Relaxed surfaces of SiNi2GaAl (P3m1)

Miller indices refer to the conventional cell with roughly a = 3.9 Å, c = 4.9 Å. A slab's termination, or an adsorbate's site, needn't be the most stable one. Unless it was free, the lattice is the bulk crystal's, which may come from another functional.

A (01-11) slab with H added as an adsorbate (6 Al, 6 Ga, 1 H, 12 Ni and 6 Si atoms), relaxed in RPBE with the first 16 atoms held:
31
Lattice="1.987 6.0683 0 -7.9481 0 0 0 0 21.3944" pbc="T T F"
Ga -5.961 3.479 5.87
Ga -1.987 3.479 5.87
Ni -3.974 4.907 6.159
Ni 0 4.907 6.159
Si -3.974 0.067 6.554
Si 0 0.067 6.554
Ni -5.961 1.251 7.124
Ni -1.987 1.251 7.124
Al -3.974 2.74 7.433
Al 0 2.74 7.433
Ga -3.974 5.237 8.575
Ga 0 5.237 8.575
Ni -3.974 0.721 8.899
Ni 0 0.721 8.899
Si -5.961 1.99 9.418
Si -1.987 1.99 9.418
Ni -3.97 3.171 9.975
Ni -0.002 3.154 9.96
Al -5.967 4.708 10.272
Al -1.977 4.699 10.278
Ga -4.059 1.141 11.497
Ga 0.085 1.136 11.493
Ni -1.991 2.642 11.73
Ni -5.96 2.688 11.714
Si -3.973 3.923 12.295
Si -0.003 3.853 12.302
Ni -5.979 5.049 12.637
Ni -1.971 5.041 12.639
Al -1.987 0.399 12.881
Al -5.963 0.468 13.252
H -5.969 0.82 14.818

A (01-11) slab with H added as an adsorbate (6 Al, 6 Ga, 1 H, 12 Ni and 6 Si atoms), relaxed in RPBE with the first 16 atoms held:
31
Lattice="1.987 6.0683 0 -7.9481 0 0 0 0 21.3944" pbc="T T F"
Ga -5.961 3.479 5.87
Ga -1.987 3.479 5.87
Ni -3.974 4.907 6.159
Ni 0 4.907 6.159
Si -3.974 0.067 6.554
Si 0 0.067 6.554
Ni -5.961 1.251 7.124
Ni -1.987 1.251 7.124
Al -3.974 2.74 7.433
Al 0 2.74 7.433
Ga -3.974 5.237 8.575
Ga 0 5.237 8.575
Ni -3.974 0.721 8.899
Ni 0 0.721 8.899
Si -5.961 1.99 9.418
Si -1.987 1.99 9.418
Ni -3.981 3.157 9.978
Ni 0.011 3.177 9.962
Al -1.981 4.692 10.285
Al -5.958 4.72 10.37
Ga 0.022 1.146 11.42
Ga -3.996 1.136 11.455
Ni -1.981 2.647 11.761
Ni -5.961 2.656 11.793
Si -3.969 3.877 12.291
Si 0.003 3.888 12.303
Ni -1.998 5.069 12.655
Ni -5.981 5.107 12.84
Al -2.001 0.415 12.934
Al -5.978 0.396 13.045
H -5.338 5.935 14.112

A (11-20) slab (4 Al, 4 Ga, 8 Ni and 4 Si atoms), relaxed in RPBE:
20
Lattice="4.9979 0 0 0 6.8833 0 0 0 19.9411" pbc="T T F"
Ga 3.226 4.546 6.816
Si 0.018 0.014 7.015
Al 1.771 2.314 6.962
Ni 0.696 4.635 7.024
Ni 4.316 2.253 7.051
Ga 3.183 1.145 8.945
Si 0.039 3.45 8.923
Al 1.819 5.725 8.897
Ni 4.312 5.762 9.043
Ni 0.721 1.132 9.058
Ni 4.312 2.32 10.898
Ni 0.721 4.573 10.883
Si 0.039 0.008 11.018
Al 1.819 2.284 11.045
Ga 3.183 4.586 10.996
Ni 0.696 1.193 12.918
Si 0.018 3.455 12.926
Ni 4.316 5.695 12.89
Al 1.771 5.756 12.979
Ga 3.226 1.105 13.125

A (11-20) slab with H added as an adsorbate (4 Al, 4 Ga, 1 H, 8 Ni and 4 Si atoms), relaxed in RPBE with the first 10 atoms held:
21
Lattice="4.9979 0 0 0 6.8833 0 0 0 19.9411" pbc="T T F"
Ga 3.226 4.546 5.566
Al 1.771 2.314 5.712
Si 0.018 0.014 5.765
Ni 4.316 2.253 5.801
Ni 0.696 4.635 5.774
Al 1.819 5.725 7.647
Ga 3.183 1.145 7.695
Si 0.039 3.45 7.673
Ni 0.721 1.132 7.808
Ni 4.312 5.762 7.793
Si 0.065 -0.001 9.741
Ni 4.305 2.308 9.688
Ni 0.728 4.582 9.688
Ga 3.21 4.585 9.727
Al 1.788 2.297 9.761
Ni 0.664 1.161 11.717
Si 0.014 3.442 11.709
Al 1.821 5.724 11.717
Ni 4.349 5.724 11.704
Ga 3.185 1.157 11.759
H 0.394 6.665 12.713

A (11-20) slab with H added as an adsorbate (4 Al, 4 Ga, 1 H, 8 Ni and 4 Si atoms), relaxed in RPBE with the first 10 atoms held:
21
Lattice="4.9979 0 0 0 6.8833 0 0 0 19.9411" pbc="T T F"
Ga 3.226 4.546 5.566
Al 1.771 2.314 5.712
Si 0.018 0.014 5.765
Ni 4.316 2.253 5.801
Ni 0.696 4.635 5.774
Al 1.819 5.725 7.647
Ga 3.183 1.145 7.695
Si 0.039 3.45 7.673
Ni 0.721 1.132 7.808
Ni 4.312 5.762 7.793
Ni 4.312 2.336 9.664
Ni 0.717 4.592 9.682
Ga 3.18 4.595 9.69
Si 4.996 0.008 9.781
Al 1.817 2.281 9.757
Ni 0.726 1.181 11.67
Si 0.141 3.427 11.676
Ni 4.275 5.606 11.695
Al 1.763 5.783 11.731
Ga 3.249 1.174 11.853
H 3.16 5.163 12.747

A (11-20) slab with H added as an adsorbate (4 Al, 4 Ga, 1 H, 8 Ni and 4 Si atoms), relaxed in RPBE with the first 10 atoms held:
21
Lattice="4.9979 0 0 0 6.8833 0 0 0 19.9411" pbc="T T F"
Ga 3.226 4.546 5.566
Al 1.771 2.314 5.712
Si 0.018 0.014 5.765
Ni 4.316 2.253 5.801
Ni 0.696 4.635 5.774
Al 1.819 5.725 7.647
Ga 3.183 1.145 7.695
Si 0.039 3.45 7.673
Ni 0.721 1.132 7.808
Ni 4.312 5.762 7.793
Ni 0.723 4.567 9.645
Al 1.825 2.28 9.75
Ni 4.319 2.299 9.705
Ga 3.189 4.583 9.712
Si 0.084 0.007 9.769
Ni 4.298 5.709 11.634
Ni 0.758 1.277 11.723
Si 4.937 3.487 11.68
Al 1.767 5.731 11.7
Ga 3.275 1.078 11.888
H 1.762 1.721 12.856
